Relaxed structures: R-3m PtCoO2(01-12) on R-3m NaInSe2(10-14)

6 cells of PtCoO2(01-12) on 3 of NaInSe2(10-14), with [2-1-10] along [20-2-1]; the film is strained by −1.9% and −3.1% in the plane and +2.3% along its normal. The learned potential PET-MAD placed the film on the substrate, for up to three pairs of terminations. DFT then relaxed up to 6 Å on each side of the interface, with the rest of the substrate held and the rest of the film rigid, and the same atoms of each slab alone.

The interface (30 Co, 24 In, 24 Na, 60 O, 30 Pt and 48 Se atoms), relaxed in r2SCAN+rVV10:
216
Lattice="0 8.2879 0 -11.9385 0 0 0 0 48" pbc="T T F"
Se -11.932 5.413 7.313
Se -7.953 5.413 7.313
Se -3.973 5.413 7.313
Na -9.943 3.137 7.526
Na -5.964 3.137 7.526
Na -1.984 3.137 7.526
Se -7.96 0.827 7.641
Se -3.981 0.827 7.641
Se -0.001 0.827 7.641
In -9.944 7.156 7.81
In -5.965 7.156 7.81
In -1.985 7.156 7.81
Na -7.959 5.081 10.345
Na -3.979 5.081 10.345
Na 0 5.081 10.345
In -7.958 0.967 10.404
In -3.979 0.967 10.404
In 0 0.967 10.404
Se -9.948 2.865 10.51
Se -5.969 2.865 10.51
Se -1.989 2.865 10.51
Se -9.949 7.309 10.461
Se -5.97 7.309 10.461
Se -1.99 7.309 10.461
Se -7.959 0.954 13.192
Se -3.98 0.954 13.192
Se 0 0.954 13.192
In -9.949 2.878 13.291
In -5.969 2.878 13.291
In -1.99 2.878 13.291
Na -9.949 7.022 13.291
Na -5.969 7.022 13.291
Na -1.99 7.022 13.291
Se -7.959 4.801 13.39
Se -3.98 4.801 13.39
Se 0 4.801 13.39
Se -9.949 2.865 16.06
Se -5.969 2.865 16.06
Se -1.99 2.865 16.06
Na -7.959 0.645 16.159
Na -3.98 0.645 16.159
Na 0 0.645 16.159
In -7.959 4.789 16.159
In -3.98 4.789 16.159
In 0 4.789 16.159
Se -9.949 6.712 16.258
Se -5.969 6.712 16.258
Se -1.99 6.712 16.258
Se -7.959 4.776 18.928
Se -3.98 4.776 18.928
Se 0 4.776 18.928
Na -9.949 2.556 19.027
Na -5.969 2.556 19.027
Na -1.99 2.556 19.027
In -9.949 6.699 19.027
In -5.969 6.699 19.027
In -1.99 6.699 19.027
Se -7.959 0.335 19.126
Se -3.98 0.335 19.126
Se 0 0.335 19.126
Se -9.949 6.687 21.796
Se -5.969 6.687 21.796
Se -1.99 6.687 21.796
In -7.959 0.322 21.895
In -3.98 0.322 21.895
In 0 0.322 21.895
Na -7.959 4.466 21.895
Na -3.98 4.466 21.895
Na 0 4.466 21.895
Se -9.949 2.246 21.994
Se -5.969 2.246 21.994
Se -1.99 2.246 21.994
Se -0.031 0.304 24.636
Na -9.932 6.365 24.574
Se -7.933 0.326 24.697
In -9.94 2.28 24.713
In -6.005 2.259 24.654
Se -0.129 4.195 24.686
Se -4.042 0.372 24.796
In -1.992 2.214 24.833
Se -7.856 4.137 24.898
Na -5.999 6.401 24.916
Na -2.035 6.423 24.898
Se -4.03 4.166 24.973
Se -10.073 2.257 27.325
In -11.886 4.266 27.345
Se -9.977 6.085 27.278
Na -11.879 8.258 27.616
Se -1.971 2.321 27.652
In -4.066 4.166 27.693
Na -8.131 0.033 27.809
In -8.169 4.223 27.787
Na -3.972 0.085 28.032
Se -6.217 2.387 28.122
Se -6.148 6.01 28.094
Se -1.907 5.996 28.131
O -4.431 4.212 29.895
O -4.433 1.405 30.025
O -10.521 4.232 29.993
O -4.436 7.068 30.014
O -10.48 1.453 30.101
O -10.486 7.033 30.097
Co -5.555 5.643 30.441
Co -5.567 2.811 30.452
Pt -8.62 4.234 30.548
Co -5.534 0.088 30.633
Co -11.527 5.628 30.634
Co -11.501 0.096 30.71
Pt -8.615 1.469 30.689
Pt -2.606 1.48 30.704
Co -11.515 2.851 30.652
Pt -2.606 4.211 30.673
Pt -8.618 6.998 30.68
Pt -2.599 7.006 30.681
O -6.689 4.232 31.06
O -6.691 1.476 31.172
O -0.715 1.482 31.243
O -0.725 4.233 31.219
O -6.69 6.98 31.158
O -0.713 6.999 31.242
O -5.059 0.083 32.423
O -5.058 2.862 32.361
O -11.029 5.608 32.446
O -5.058 5.603 32.358
O -11.03 0.092 32.507
O -11.03 2.862 32.462
Co -6.167 4.233 32.932
Pt -3.187 0.076 33.005
Co -6.157 1.483 32.98
Co -0.204 1.479 33.036
Pt -9.151 2.865 33.028
Pt -3.205 2.867 33.031
Co -0.207 4.236 33.019
Pt -9.152 5.602 33.019
Pt -3.209 5.608 33.037
Co -6.16 6.978 32.975
Co -0.201 6.99 33.034
Pt -9.148 0.09 33.056
O -7.26 0.087 33.592
O -1.315 0.086 33.606
O -7.267 2.857 33.58
O -1.322 2.859 33.611
O -7.269 5.606 33.58
O -1.322 5.613 33.61
O -11.602 1.472 34.844
O -5.63 1.472 34.82
O -11.601 4.234 34.835
O -5.632 4.233 34.799
O -11.601 6.994 34.843
O -5.631 6.993 34.818
Co -6.739 0.089 35.411
Co -0.77 0.089 35.411
Pt -9.725 1.47 35.411
Pt -3.755 1.47 35.411
Co -6.739 2.851 35.411
Co -0.77 2.851 35.411
Pt -9.725 4.233 35.411
Pt -3.755 4.233 35.411
Co -6.739 5.614 35.411
Co -0.77 5.614 35.411
Pt -9.725 6.996 35.411
Pt -3.755 6.996 35.411
O -7.846 1.47 35.991
O -1.877 1.47 35.991
O -7.846 4.233 35.991
O -1.877 4.233 35.991
O -7.846 6.995 35.991
O -1.877 6.995 35.991
O -6.194 0.088 37.21
O -0.224 0.088 37.21
O -6.194 2.851 37.21
O -0.224 2.851 37.21
O -6.194 5.613 37.21
O -0.224 5.613 37.21
Pt -10.279 0.087 37.767
Pt -4.31 0.087 37.767
Co -7.291 1.468 37.812
Co -1.322 1.468 37.812
Pt -10.279 2.85 37.767
Pt -4.31 2.85 37.767
Co -7.291 4.231 37.812
Co -1.322 4.231 37.812
Pt -10.279 5.613 37.767
Pt -4.31 5.613 37.767
Co -7.291 6.994 37.812
Co -1.322 6.994 37.812
O -8.398 0.087 38.383
O -2.429 0.087 38.383
O -8.398 2.85 38.383
O -2.429 2.85 38.383
O -8.398 5.612 38.383
O -2.429 5.612 38.383
O -6.752 1.467 39.63
O -0.783 1.467 39.63
O -6.752 4.23 39.63
O -0.783 4.23 39.63
O -6.752 6.992 39.63
O -0.783 6.992 39.63
Pt -10.807 1.47 40.133
Pt -4.838 1.47 40.133
Pt -10.807 4.233 40.133
Pt -4.838 4.233 40.133
Pt -10.807 6.996 40.133
Pt -4.838 6.996 40.133
Co -7.93 0.084 40.184
Co -1.961 0.084 40.184
Co -7.93 2.847 40.184
Co -1.961 2.847 40.184
Co -7.93 5.61 40.184
Co -1.961 5.61 40.184
O -8.97 1.466 40.776
O -3.001 1.466 40.776
O -8.97 4.228 40.776
O -3.001 4.228 40.776
O -8.97 6.991 40.776
O -3.001 6.991 40.776

The strained slab of R-3m PtCoO2(01-12) alone (30 Co, 60 O and 30 Pt atoms), relaxed in r2SCAN+rVV10:
120
Lattice="0 8.2879 0 -11.9385 0 0 0 0 24" pbc="T T F"
O -10.454 1.475 6.619
O -4.485 1.475 6.619
O -10.454 4.238 6.619
O -4.485 4.238 6.619
O -10.454 7 6.619
O -4.485 7 6.619
Co -11.489 0.094 7.208
Co -5.52 0.094 7.208
Co -11.489 2.856 7.208
Co -5.52 2.856 7.208
Co -11.489 5.619 7.208
Co -5.52 5.619 7.208
Pt -8.61 1.475 7.257
Pt -2.641 1.475 7.257
Pt -8.61 4.238 7.257
Pt -2.641 4.238 7.257
Pt -8.61 7.001 7.257
Pt -2.641 7.001 7.257
O -6.693 1.475 7.772
O -0.723 1.475 7.772
O -6.693 4.238 7.772
O -0.723 4.238 7.772
O -6.693 7 7.772
O -0.723 7 7.772
O -11.036 0.094 9.023
O -5.066 0.094 9.023
O -11.036 2.856 9.023
O -5.066 2.856 9.023
O -11.036 5.619 9.023
O -5.066 5.619 9.023
Pt -9.164 0.094 9.619
Pt -3.194 0.094 9.619
Co -6.176 1.475 9.587
Co -0.207 1.475 9.587
Pt -9.164 2.856 9.619
Pt -3.194 2.856 9.619
Co -6.176 4.238 9.587
Co -0.207 4.238 9.587
Pt -9.164 5.619 9.619
Pt -3.194 5.619 9.619
Co -6.176 7 9.587
Co -0.207 7 9.587
O -7.284 0.094 10.188
O -1.315 0.094 10.188
O -7.284 2.856 10.188
O -1.315 2.856 10.188
O -7.284 5.619 10.188
O -1.315 5.619 10.188
O -11.606 1.475 11.418
O -5.637 1.475 11.418
O -11.606 4.237 11.418
O -5.637 4.237 11.418
O -11.606 7 11.418
O -5.637 7 11.418
Co -6.744 0.093 12.002
Co -0.775 0.093 12.002
Pt -9.73 1.475 12.002
Pt -3.76 1.475 12.002
Co -6.744 2.856 12.002
Co -0.775 2.856 12.002
Pt -9.73 4.238 12.002
Pt -3.76 4.238 12.002
Co -6.744 5.619 12.002
Co -0.775 5.619 12.002
Pt -9.73 7 12.002
Pt -3.76 7 12.002
O -7.851 1.475 12.581
O -1.882 1.475 12.581
O -7.851 4.237 12.581
O -1.882 4.237 12.581
O -7.851 7 12.581
O -1.882 7 12.581
O -6.198 0.093 13.8
O -0.229 0.093 13.8
O -6.198 2.855 13.8
O -0.229 2.855 13.8
O -6.198 5.618 13.8
O -0.229 5.618 13.8
Pt -10.284 0.092 14.358
Pt -4.315 0.092 14.358
Co -7.296 1.473 14.403
Co -1.327 1.473 14.403
Pt -10.284 2.855 14.358
Pt -4.315 2.855 14.358
Co -7.296 4.236 14.403
Co -1.327 4.236 14.403
Pt -10.284 5.617 14.358
Pt -4.315 5.617 14.358
Co -7.296 6.998 14.403
Co -1.327 6.998 14.403
O -8.403 0.092 14.974
O -2.434 0.092 14.974
O -8.403 2.854 14.974
O -2.434 2.854 14.974
O -8.403 5.617 14.974
O -2.434 5.617 14.974
O -6.757 1.472 16.22
O -0.788 1.472 16.22
O -6.757 4.234 16.22
O -0.788 4.234 16.22
O -6.757 6.997 16.22
O -0.788 6.997 16.22
Pt -10.812 1.475 16.724
Pt -4.843 1.475 16.724
Pt -10.812 4.238 16.724
Pt -4.843 4.238 16.724
Pt -10.812 7 16.724
Pt -4.843 7 16.724
Co -7.935 0.089 16.775
Co -1.966 0.089 16.775
Co -7.935 2.852 16.775
Co -1.966 2.852 16.775
Co -7.935 5.614 16.775
Co -1.966 5.614 16.775
O -8.975 1.47 17.367
O -3.006 1.47 17.367
O -8.975 4.233 17.367
O -3.006 4.233 17.367
O -8.975 6.995 17.367
O -3.006 6.995 17.367
